Relaxed structures from a DFT study of PF2 adsorbed on Si-terminated IrSi(011) (axes b < a < c)

They can include metastable forms and reference structures, such as a clean host or a free molecule. Learned potentials proposed many of the starting structures, and made any amorphous part.

A slab (F2Ir48PSi48), relaxed in rev-vdW-DF2 with the first 48 atoms held:
99
Lattice="13.176 0 0 -5.5698 11.9409 0 0 0 22.5" pbc="T T F"
Si 6.923 2.416 6
Si -0.296 2.818 6
Si 2.237 5.401 6
Si 8.194 5.803 6
Si -2.449 8.386 6
Si 3.507 8.788 6
Si 6.04 11.371 6
Si -1.179 11.774 6
Ir 0.398 0.6 6.788
Ir 4.62 2.107 6.788
Ir 8.888 3.585 6.788
Ir -0.066 5.092 6.788
Ir 4.201 6.571 6.788
Ir 8.423 8.078 6.788
Ir -0.485 9.556 6.788
Ir 3.737 11.063 6.788
Ir 6.696 0.194 7.05
Ir 10.963 1.672 7.05
Ir 2.009 3.179 7.05
Ir 6.277 4.657 7.05
Ir -2.677 6.164 7.05
Ir 1.59 7.643 7.05
Ir 5.812 9.15 7.05
Ir -3.096 10.628 7.05
Si 2.703 0.961 7.837
Si 8.66 1.364 7.837
Si 11.193 3.947 7.837
Si 3.973 4.349 7.837
Si 6.506 6.932 7.837
Si -0.713 7.334 7.837
Si 1.82 9.917 7.837
Si 7.777 10.319 7.837
Si 12.434 0.724 8.916
Si 5.215 1.126 8.916
Si 7.747 3.709 8.916
Si 0.528 4.111 8.916
Si 3.061 6.694 8.916
Si 9.018 7.096 8.916
Si -1.625 9.68 8.916
Si 4.331 10.082 8.916
Ir 10.131 0.415 9.704
Ir 1.222 1.894 9.704
Ir 5.444 3.401 9.704
Ir 9.712 4.879 9.704
Ir 0.758 6.386 9.704
Ir 5.025 7.864 9.704
Ir -3.929 9.371 9.704
Ir 0.339 10.849 9.704
Ir 3.317 0.006 9.923
Ir 7.52 1.505 9.915
Ir -1.373 2.977 9.914
Ir 2.849 4.499 9.928
Ir 7.109 5.963 9.909
Ir -1.848 7.473 9.907
Ir 6.648 10.463 9.915
Ir 2.416 8.942 9.996
Si 9.51 2.652 10.747
Si -1.17 5.26 10.727
Si 0.113 8.637 10.734
Si 3.509 2.283 10.766
Si 4.81 5.646 10.775
Si 7.326 8.244 10.752
Si 2.622 11.253 10.755
Si -4.543 11.61 10.751
Si 0.148 2.164 11.881
Si 6.146 2.532 11.884
Si 8.597 5.144 11.873
Si 1.514 5.525 11.86
Si 3.95 8.143 11.879
Si -3.188 8.515 11.879
Si -0.729 11.139 11.881
Si 5.278 11.484 11.883
Ir 6.869 0.34 12.637
Ir 11.009 1.882 12.601
Ir 2.18 3.318 12.619
Ir 6.289 4.882 12.578
Ir -2.53 6.28 12.572
Ir 5.998 9.272 12.599
Ir -3.027 10.838 12.611
Ir 4.212 1.375 12.838
Ir 8.386 2.908 12.805
Ir -0.471 4.362 12.788
Ir 8.044 7.348 12.822
Ir -0.93 8.879 12.83
Ir 3.33 10.332 12.794
Ir 7.522 11.862 12.816
Ir 1.703 7.805 12.918
Ir 3.76 5.89 13.159
Si 9.135 0.67 13.419
Si 1.882 1.089 13.44
Si 10.363 4.068 13.407
Si -0.33 6.626 13.367
Si 5.77 7.081 13.45
Si 8.262 9.636 13.414
Si 4.445 3.629 13.477
Si 0.995 10.099 13.468
P 2.549 6.864 14.754
F 1.583 6.107 15.774
F 3.238 7.798 15.841

A slab (F2Ir48PSi48), relaxed in rev-vdW-DF2 with the first 48 atoms held:
99
Lattice="13.176 0 0 -5.5698 11.9409 0 0 0 22.5" pbc="T T F"
Si 6.923 2.416 6
Si -0.296 2.818 6
Si 2.237 5.401 6
Si 8.194 5.803 6
Si -2.449 8.386 6
Si 3.507 8.788 6
Si 6.04 11.371 6
Si -1.179 11.774 6
Ir 0.398 0.6 6.788
Ir 4.62 2.107 6.788
Ir 8.888 3.585 6.788
Ir -0.066 5.092 6.788
Ir 4.201 6.571 6.788
Ir 8.423 8.078 6.788
Ir -0.485 9.556 6.788
Ir 3.737 11.063 6.788
Ir 6.696 0.194 7.05
Ir 10.963 1.672 7.05
Ir 2.009 3.179 7.05
Ir 6.277 4.657 7.05
Ir -2.677 6.164 7.05
Ir 1.59 7.643 7.05
Ir 5.812 9.15 7.05
Ir -3.096 10.628 7.05
Si 2.703 0.961 7.837
Si 8.66 1.364 7.837
Si 11.193 3.947 7.837
Si 3.973 4.349 7.837
Si 6.506 6.932 7.837
Si -0.713 7.334 7.837
Si 1.82 9.917 7.837
Si 7.777 10.319 7.837
Si 12.434 0.724 8.916
Si 5.215 1.126 8.916
Si 7.747 3.709 8.916
Si 0.528 4.111 8.916
Si 3.061 6.694 8.916
Si 9.018 7.096 8.916
Si -1.625 9.68 8.916
Si 4.331 10.082 8.916
Ir 10.131 0.415 9.704
Ir 1.222 1.894 9.704
Ir 5.444 3.401 9.704
Ir 9.712 4.879 9.704
Ir 0.758 6.386 9.704
Ir 5.025 7.864 9.704
Ir -3.929 9.371 9.704
Ir 0.339 10.849 9.704
Ir 3.314 0.001 9.915
Ir 7.524 1.5 9.914
Ir 2.836 4.486 9.914
Ir 7.107 5.963 9.908
Ir -1.851 7.465 9.905
Ir 2.43 8.955 9.919
Ir 6.64 10.462 9.917
Ir -1.383 2.983 9.973
Si 9.484 2.663 10.73
Si 4.813 5.638 10.742
Si 7.314 8.245 10.746
Si 0.125 8.624 10.739
Si -4.546 11.605 10.725
Si 3.511 2.285 10.755
Si -1.154 5.258 10.789
Si 2.625 11.236 10.751
Si 0.132 2.179 11.825
Si 8.574 5.169 11.826
Si 6.147 2.513 11.881
Si 1.422 5.471 11.912
Si 3.921 8.122 11.881
Si -3.231 8.483 11.866
Si -0.758 11.116 11.887
Si 5.263 11.474 11.883
Ir 6.856 0.306 12.62
Ir 2.155 3.294 12.635
Ir 6.305 4.844 12.59
Ir -2.49 6.291 12.568
Ir 1.603 7.811 12.575
Ir 5.973 9.256 12.602
Ir -3.067 10.809 12.58
Ir 4.209 1.366 12.815
Ir 11.05 1.825 12.819
Ir 8.405 2.884 12.812
Ir 3.691 5.877 12.799
Ir 8.006 7.33 12.809
Ir -0.992 8.858 12.809
Ir 3.319 10.314 12.808
Ir 7.519 11.843 12.783
Ir -0.523 4.307 13.105
Si 1.891 1.056 13.375
Si 4.425 3.647 13.427
Si 10.206 4.205 13.429
Si 5.665 7.038 13.416
Si 8.233 9.609 13.418
Si 0.987 10.016 13.404
Si 9.082 0.643 13.467
Si -0.268 6.644 13.49
P -1.03 2.663 14.629
F 0.002 1.817 15.515
F 11.206 3.016 15.888
